Relaxed structures: F-43m HoNiSb(110) on P42/nmc ZrO2(100)

2 cells of HoNiSb(110) on 3 of ZrO2(100), with [001] along [011]; the film is strained by +1.6% and −0.7% in the plane and −0.1% along its normal. The learned potential PET-MAD placed the film on the substrate, for up to three pairs of terminations. DFT then relaxed up to 6 Å on each side of the interface, with the rest of the substrate held and the rest of the film rigid, and the same atoms of each slab alone.

The interface (20 Ho, 20 Ni, 66 O, 20 Sb and 33 Zr atoms), relaxed in r2SCAN+rVV10:
159
Lattice="3.5958 5.2012 0 -7.1917 5.2012 0 0 0 53.76" pbc="T T F"
O -5.395 6.178 6.546
O -1.799 6.178 6.546
O 1.797 6.178 6.546
O -1.799 3.429 6.601
O 1.797 3.429 6.601
O -1.799 8.63 6.601
Zr 0 2.107 6.886
Zr -3.596 7.309 6.886
Zr 0 7.309 6.886
Zr -5.393 4.759 8.151
Zr -1.797 4.759 8.151
Zr 1.799 4.759 8.151
O 0.001 0.749 8.405
O -3.597 3.389 8.438
O -0.001 3.389 8.438
O -3.594 5.95 8.405
O 0.001 5.95 8.405
O -3.597 8.59 8.438
O -5.396 4.185 10.215
O -1.8 4.185 10.215
O 1.796 4.185 10.215
O -1.797 1.598 10.37
Zr 0.003 2.546 10.373
O -5.393 6.799 10.37
O -1.797 6.799 10.37
Zr -3.593 7.747 10.373
Zr 0.003 7.747 10.373
O 0 1.041 12.057
O -3.596 3.642 12.057
O 0 3.642 12.057
Zr -5.394 5.201 12.057
Zr -1.798 5.201 12.057
Zr 1.798 5.201 12.057
O -3.596 6.242 12.057
O 0 6.242 12.057
O -3.596 8.843 12.057
O -1.798 1.56 13.855
Zr -3.596 2.601 13.855
Zr 0 2.601 13.855
O -5.394 4.16 13.855
O -1.798 4.16 13.855
O 1.798 4.16 13.855
O -5.394 6.761 13.855
O -1.798 6.761 13.855
Zr -3.596 7.802 13.855
O 0 1.041 15.653
O -3.596 3.642 15.653
O 0 3.642 15.653
Zr -5.394 5.201 15.653
Zr -1.798 5.201 15.653
Zr 1.798 5.201 15.653
O -3.596 6.242 15.653
O 0 6.242 15.653
O -3.596 8.843 15.653
O -1.798 1.56 17.451
Zr -3.596 2.601 17.451
Zr 0 2.601 17.451
O -5.394 4.16 17.451
O -1.798 4.16 17.451
O 1.798 4.16 17.451
O -5.394 6.761 17.451
O -1.798 6.761 17.451
Zr -3.596 7.802 17.451
O 0 1.041 19.249
O -3.596 3.642 19.249
O 0 3.642 19.249
Zr -5.394 5.201 19.249
Zr -1.798 5.201 19.249
Zr 1.798 5.201 19.249
O -3.596 6.242 19.249
O 0 6.242 19.249
O -3.596 8.843 19.249
O -1.773 1.575 21.03
Zr 0.015 2.582 20.979
O -1.721 4.19 21.013
O 1.798 4.187 21.05
O -5.366 6.754 21.047
O -1.835 6.803 21.01
Zr 0.009 7.723 20.98
O -5.495 4.182 21.12
Zr -3.631 7.851 21.053
O -3.468 3.643 22.711
O -0.021 3.599 22.785
O -0.052 6.218 22.778
O 0.105 0.972 22.932
Zr -1.785 5.039 22.915
Zr -5.32 5.161 22.909
O -3.536 6.225 22.95
O -3.868 8.788 22.989
Zr 1.753 5.07 23.097
Zr 0.048 7.646 24.395
O -1.68 9.009 24.426
O -1.78 1.422 24.472
Zr -0.012 2.491 24.487
Zr -3.292 7.664 24.598
O -1.878 3.883 24.693
O -1.699 6.406 24.776
O 1.061 4.224 24.896
O -5.271 6.843 24.896
Ho -1.729 4.792 26.676
Ni 0.892 4.263 26.833
Ho -5.343 7.016 27.112
Sb -3.622 9.722 27.066
Ni -2.633 7.301 27.307
Sb 0.024 7.321 27.304
Sb -0.004 3.312 29.164
Ho 1.831 5.865 29.227
Ni -2.602 3.392 29.318
Sb -3.492 5.864 29.293
Ni -6.25 5.932 29.38
Ho -1.775 8.592 29.385
Ni 0.966 4.636 31.471
Ho -1.706 4.653 31.497
Ni -2.634 7.221 31.528
Sb 0.097 7.248 31.49
Ho -5.344 7.258 31.463
Sb -3.561 9.852 31.527
Ni -2.629 3.335 33.702
Sb 0.063 3.343 33.701
Ni -6.225 5.935 33.702
Sb -3.533 5.943 33.701
Ho 1.855 5.947 33.701
Ho -1.741 8.547 33.701
Ho -1.741 4.646 35.916
Ni 0.967 4.635 35.917
Ho -5.337 7.247 35.916
Ni -2.629 7.236 35.917
Sb 0.063 7.243 35.916
Sb -3.533 9.844 35.916
Ni -2.629 3.335 38.132
Sb 0.063 3.343 38.131
Ni -6.225 5.935 38.132
Sb -3.533 5.943 38.131
Ho 1.855 5.947 38.131
Ho -1.741 8.547 38.131
Ho -1.741 4.646 40.346
Ni 0.967 4.635 40.347
Ho -5.337 7.247 40.346
Ni -2.629 7.236 40.347
Sb 0.063 7.243 40.346
Sb -3.533 9.844 40.346
Ni -2.629 3.335 42.562
Sb 0.063 3.343 42.561
Ni -6.225 5.935 42.562
Sb -3.533 5.943 42.561
Ho 1.855 5.947 42.561
Ho -1.741 8.547 42.561
Ho -1.74 4.652 44.792
Ni 0.98 4.659 44.8
Sb 0.059 7.233 44.814
Ho -5.336 7.252 44.792
Ni -2.616 7.26 44.8
Sb -3.537 9.833 44.814
Ni -2.599 3.393 46.851
Ni -6.195 5.994 46.851
Ho 1.826 5.91 47.048
Ho -1.769 8.51 47.048
Sb 0.036 3.285 47.106
Sb -3.56 5.885 47.106

The strained slab of F-43m HoNiSb(110) alone (20 Ho, 20 Ni and 20 Sb atoms), relaxed in r2SCAN+rVV10:
60
Lattice="3.5958 5.2012 0 -7.1917 5.2012 0 0 0 33.6" pbc="T T F"
Sb 0.043 7.316 6.772
Sb -3.553 9.917 6.772
Ho -1.756 4.745 6.875
Ho -5.352 7.346 6.875
Ni 0.97 4.763 7.067
Ni -2.626 7.364 7.067
Sb 0.042 3.434 9.053
Ni -2.608 3.504 9.065
Sb -3.554 6.034 9.053
Ni -6.204 6.105 9.065
Ho 1.845 6.061 9.054
Ho -1.751 8.662 9.055
Ni 0.953 4.741 11.284
Ho -1.745 4.766 11.272
Ni -2.643 7.342 11.284
Ho -5.34 7.366 11.272
Sb 0.056 7.357 11.274
Sb -3.54 9.957 11.274
Ni -2.64 3.445 13.483
Sb 0.053 3.453 13.482
Ni -6.235 6.045 13.483
Sb -3.543 6.053 13.482
Ho 1.845 6.057 13.482
Ho -1.751 8.657 13.482
Ni 0.956 4.745 15.698
Ho -1.751 4.756 15.697
Ni -2.64 7.346 15.698
Ho -5.347 7.357 15.697
Sb 0.053 7.354 15.697
Sb -3.543 9.954 15.697
Ni -2.64 3.445 17.913
Sb 0.053 3.453 17.912
Ni -6.235 6.045 17.913
Sb -3.543 6.053 17.912
Ho 1.845 6.057 17.912
Ho -1.751 8.657 17.912
Ni 0.956 4.745 20.128
Ho -1.751 4.756 20.127
Ni -2.64 7.346 20.128
Ho -5.347 7.357 20.127
Sb 0.053 7.354 20.127
Sb -3.543 9.954 20.127
Ni -2.64 3.445 22.343
Sb 0.053 3.453 22.342
Ni -6.235 6.045 22.343
Sb -3.543 6.053 22.342
Ho 1.845 6.057 22.342
Ho -1.751 8.657 22.342
Ho -1.751 4.762 24.573
Ni 0.97 4.769 24.581
Sb 0.049 7.343 24.595
Ho -5.346 7.362 24.573
Ni -2.626 7.37 24.581
Sb -3.547 9.943 24.595
Ni -2.609 3.503 26.632
Ni -6.205 6.104 26.632
Ho 1.816 6.02 26.829
Ho -1.78 8.62 26.829
Sb 0.026 3.395 26.887
Sb -3.57 5.995 26.887
